Relaxed structures: P21 HfZrO4(10-2) [ferroelectric hafnia (210)] on P63mc ZnO(11-20)

1 cell of HfZrO4(10-2) on 2 of ZnO(11-20), with [010] along [0001]; the film is strained by +2.8% and −1.5% in the plane and +0.0% along its normal. The learned potential PET-MAD placed the film on the substrate, for up to three pairs of terminations. DFT then relaxed up to 6 Å on each side of the interface, with the rest of the substrate held and the rest of the film rigid, and the same atoms of each slab alone.

The interface (16 Hf, 120 O, 56 Zn and 16 Zr atoms), relaxed in r2SCAN+rVV10:
208
Lattice="5.2019 0 0 0 11.1961 0 0 0 53.76" pbc="T T F"
O 3.242 0.98 6.742
O 0.642 4.628 6.744
O 3.242 6.578 6.742
O 0.642 10.227 6.744
Zn 5.065 0.711 6.987
Zn 2.465 4.895 6.99
Zn 5.065 6.309 6.987
Zn 2.465 10.493 6.99
Zn 2.601 1.911 8.312
Zn 0 3.692 8.311
Zn 2.601 7.509 8.312
Zn 0 9.29 8.311
O 0.631 1.843 8.364
O 3.232 3.761 8.362
O 0.631 7.442 8.364
O 3.232 9.359 8.362
O 3.218 0.95 9.96
Zn 5.193 0.916 9.994
O 0.618 4.651 9.961
Zn 2.592 4.683 9.995
O 3.218 6.548 9.96
Zn 5.193 6.514 9.994
O 0.618 10.249 9.961
Zn 2.592 10.281 9.995
O 0.627 1.866 11.582
Zn 2.603 1.866 11.582
Zn 0.002 3.732 11.582
O 3.228 3.732 11.582
O 0.627 7.464 11.582
Zn 2.603 7.464 11.582
Zn 0.002 9.33 11.582
O 3.228 9.33 11.582
Zn 0.002 0.933 13.199
O 3.228 0.933 13.199
O 0.627 4.665 13.199
Zn 2.603 4.665 13.199
Zn 0.002 6.531 13.199
O 3.228 6.531 13.199
O 0.627 10.263 13.199
Zn 2.603 10.263 13.199
O 0.627 1.866 14.815
Zn 2.603 1.866 14.815
Zn 0.002 3.732 14.815
O 3.228 3.732 14.815
O 0.627 7.464 14.815
Zn 2.603 7.464 14.815
Zn 0.002 9.33 14.815
O 3.228 9.33 14.815
Zn 0.002 0.933 16.431
O 3.228 0.933 16.431
O 0.627 4.665 16.431
Zn 2.603 4.665 16.431
Zn 0.002 6.531 16.431
O 3.228 6.531 16.431
O 0.627 10.263 16.431
Zn 2.603 10.263 16.431
O 0.627 1.866 18.047
Zn 2.603 1.866 18.047
Zn 0.002 3.732 18.047
O 3.228 3.732 18.047
O 0.627 7.464 18.047
Zn 2.603 7.464 18.047
Zn 0.002 9.33 18.047
O 3.228 9.33 18.047
Zn 0.002 0.933 19.663
O 3.228 0.933 19.663
O 0.627 4.665 19.663
Zn 2.603 4.665 19.663
Zn 0.002 6.531 19.663
O 3.228 6.531 19.663
O 0.627 10.263 19.663
Zn 2.603 10.263 19.663
O 0.627 1.866 21.279
Zn 2.603 1.866 21.279
Zn 0.002 3.732 21.279
O 3.228 3.732 21.279
O 0.627 7.464 21.279
Zn 2.603 7.464 21.279
Zn 0.002 9.33 21.279
O 3.228 9.33 21.279
Zn 5.171 0.915 22.856
O 3.196 0.969 22.941
O 0.643 4.655 22.869
Zn 2.615 4.678 22.905
Zn 0.018 6.511 22.872
O 3.249 6.545 22.914
O 0.636 10.266 22.865
Zn 2.607 10.28 22.895
Zn 5.176 3.7 24.437
Zn 0.032 9.26 24.439
O 0.569 1.834 24.473
O 0.715 7.424 24.456
O 3.264 9.353 24.503
Zn 2.545 1.937 24.563
O 3.21 3.804 24.564
Zn 2.683 7.47 24.567
Zn 5.056 0.764 25.956
O 0.664 4.589 26.039
O 0.68 10.166 26.026
Zn 0.135 6.466 26.058
Zn 2.614 10.355 26.087
O 3.052 1.055 26.247
Zn 2.635 4.784 26.231
O 3.404 6.66 26.255
Zn 4.973 3.551 27.419
O 0.203 1.647 27.612
O 1.071 7.266 27.568
Zn 0.271 9.087 27.666
O 3.574 9.772 27.709
Zn 2.078 2.067 27.804
O 3.073 3.752 27.815
Zn 2.971 7.915 27.778
Hf 4.231 0.279 29.131
O 0.274 4.392 29.125
O 0.756 10.402 29.056
Zr 1.235 6.14 29.466
O 2.713 1.835 29.698
O 0.003 7.845 29.779
O 2.586 7.837 29.783
O 5.16 1.721 30.165
Zr 3.926 3.519 30.241
O 3.061 5.428 30.204
O 3.358 10.4 30.554
Hf 1.328 9.281 30.655
Hf 3.9 7.169 31.302
O 0.515 5.994 31.366
Zr 1.348 1.692 31.631
O 0.731 10.928 31.756
O 0.03 3.449 31.942
O 2.632 3.421 32.065
O 0.015 8.564 32.231
O 2.635 8.683 32.279
O 3.265 1.061 32.549
Zr 3.965 10.367 32.61
Hf 1.349 4.929 32.903
O 3.197 6.042 32.874
O 0.612 1.626 33.642
Hf 3.954 2.726 33.643
O 0.641 6.573 34.006
Zr 1.331 8.478 33.986
O 0.045 10.179 34.305
O 0.047 4.209 34.425
O 2.647 10.24 34.441
O 2.644 4.302 34.595
Zr 3.948 5.964 34.909
O 3.212 7.849 34.9
Hf 1.348 0.529 35.21
O 3.192 1.658 35.208
O 0.588 8.385 35.989
Hf 3.947 9.514 35.986
O 0.612 2.195 36.297
Zr 1.346 4.077 36.287
O 0.044 5.74 36.599
O 2.647 5.835 36.769
O 0.047 11 36.753
O 2.644 11.094 36.923
Zr 3.948 1.559 37.237
O 3.212 3.444 37.228
Hf 1.348 7.321 37.538
O 3.192 8.45 37.536
O 0.588 3.98 38.317
Hf 3.947 5.11 38.314
O 0.612 8.986 38.626
Zr 1.346 10.869 38.615
O 0.044 1.335 38.928
O 2.647 1.43 39.097
O 0.047 6.595 39.081
O 2.644 6.689 39.251
Zr 3.948 8.351 39.565
O 3.212 10.236 39.556
Hf 1.348 2.916 39.866
O 3.192 4.045 39.864
Hf 3.947 0.705 40.642
O 0.588 10.771 40.645
Zr 1.346 6.464 40.943
O 0.612 4.582 40.954
O 0.044 8.127 41.256
O 0.047 2.191 41.409
O 2.647 8.222 41.425
O 2.644 2.284 41.579
Zr 3.925 3.976 41.901
O 3.185 5.842 41.913
Hf 1.438 9.771 42.183
O 3.255 10.887 42.235
Hf 4.006 7.534 42.925
O 0.526 6.319 42.987
Zr 1.26 2.127 43.208
O 0.648 0.208 43.252
O 5.16 3.707 43.585
O 0.15 8.989 43.67
O 2.567 3.789 43.779
O 2.786 9.096 43.878
Zr 4.19 10.661 44.353
O 2.871 1.293 44.454
O 2.964 6.642 44.521
Hf 1.23 5.249 44.628
O 0.285 1.821 45.272
Hf 3.803 3.136 45.448
O 0.401 7.042 45.631
Zr 1.659 8.714 45.574
O 0.456 10.307 45.944
O 5.088 4.593 46.02
O 3.012 10.399 46.026
Hf 1.8 0.782 46.127
O 2.564 4.742 46.184
Zr 3.807 6.318 46.323
O 2.956 2.119 46.95
O 2.759 7.82 47.02

The strained slab of P21 HfZrO4(10-2) [ferroelectric hafnia (210)] alone (16 Hf, 64 O and 16 Zr atoms), relaxed in r2SCAN+rVV10:
96
Lattice="5.2019 0 0 0 11.1961 0 0 0 32" pbc="T T F"
O 0.129 4.604 6.913
O 0.343 10.302 6.984
Zr 1.198 6.105 7.587
O 5.152 7.673 7.736
Hf 4.4 0.447 7.804
O 0.409 2.024 7.906
O 2.477 7.832 7.903
O 3.053 2.117 8
O 2.984 5.379 8.303
Zr 4.263 3.718 8.364
Hf 1.19 9.283 8.479
O 2.881 10.6 8.664
Hf 3.821 7.168 9.292
O 0.35 5.767 9.396
O 0.269 11.122 9.476
Zr 1.593 1.757 9.57
O 0.189 3.318 10.059
O 5.153 8.622 10.142
O 2.754 3.438 10.259
O 2.547 8.706 10.337
O 3.265 1.022 10.671
Zr 3.854 10.287 10.708
O 3.126 6.102 10.945
Hf 1.403 4.889 10.997
O 0.662 1.533 11.7
Hf 4.038 2.652 11.742
O 0.583 6.579 12.016
Zr 1.321 8.443 12.022
O 0.037 10.124 12.319
O 0.045 4.203 12.502
O 2.645 10.234 12.518
O 2.642 4.297 12.673
Zr 3.945 5.959 12.987
O 3.209 7.844 12.977
Hf 1.346 0.524 13.287
O 3.189 1.653 13.285
O 0.586 8.379 14.066
Hf 3.945 9.509 14.063
O 0.61 2.189 14.375
Zr 1.343 4.072 14.365
O 0.042 5.734 14.677
O 2.645 5.829 14.846
O 0.045 10.995 14.831
O 2.642 11.088 15.001
Zr 3.945 1.554 15.315
O 3.209 3.439 15.305
Hf 1.346 7.315 15.616
O 3.189 8.444 15.613
O 0.586 3.974 16.394
Hf 3.945 5.104 16.391
O 0.61 8.981 16.703
Zr 1.343 10.863 16.693
O 0.042 1.33 17.005
O 2.645 1.425 17.174
O 0.045 6.59 17.159
O 2.642 6.684 17.329
Zr 3.945 8.345 17.643
O 3.209 10.23 17.634
Hf 1.346 2.91 17.944
O 3.189 4.04 17.942
Hf 3.945 0.7 18.719
O 0.586 10.766 18.722
O 0.61 4.576 19.031
Zr 1.343 6.459 19.021
O 0.042 8.121 19.333
O 0.045 2.185 19.487
O 2.645 8.216 19.503
O 2.642 2.279 19.657
Zr 3.923 3.971 19.978
O 3.183 5.836 19.99
Hf 1.435 9.765 20.26
O 3.252 10.881 20.312
Hf 4.004 7.528 21.003
O 0.523 6.314 21.065
O 0.646 0.202 21.329
Zr 1.258 2.122 21.285
O 5.158 3.702 21.663
O 0.147 8.984 21.747
O 2.565 3.783 21.856
O 2.784 9.09 21.956
Zr 4.188 10.656 22.431
O 2.869 1.288 22.531
O 2.962 6.637 22.599
Hf 1.227 5.244 22.706
O 0.283 1.816 23.349
Hf 3.8 3.13 23.526
O 0.399 7.037 23.709
Zr 1.657 8.708 23.651
O 0.454 10.301 24.022
O 5.085 4.588 24.097
O 3.01 10.394 24.103
Hf 1.798 0.776 24.204
O 2.562 4.736 24.262
Zr 3.804 6.313 24.401
O 2.954 2.113 25.028
O 2.757 7.814 25.097
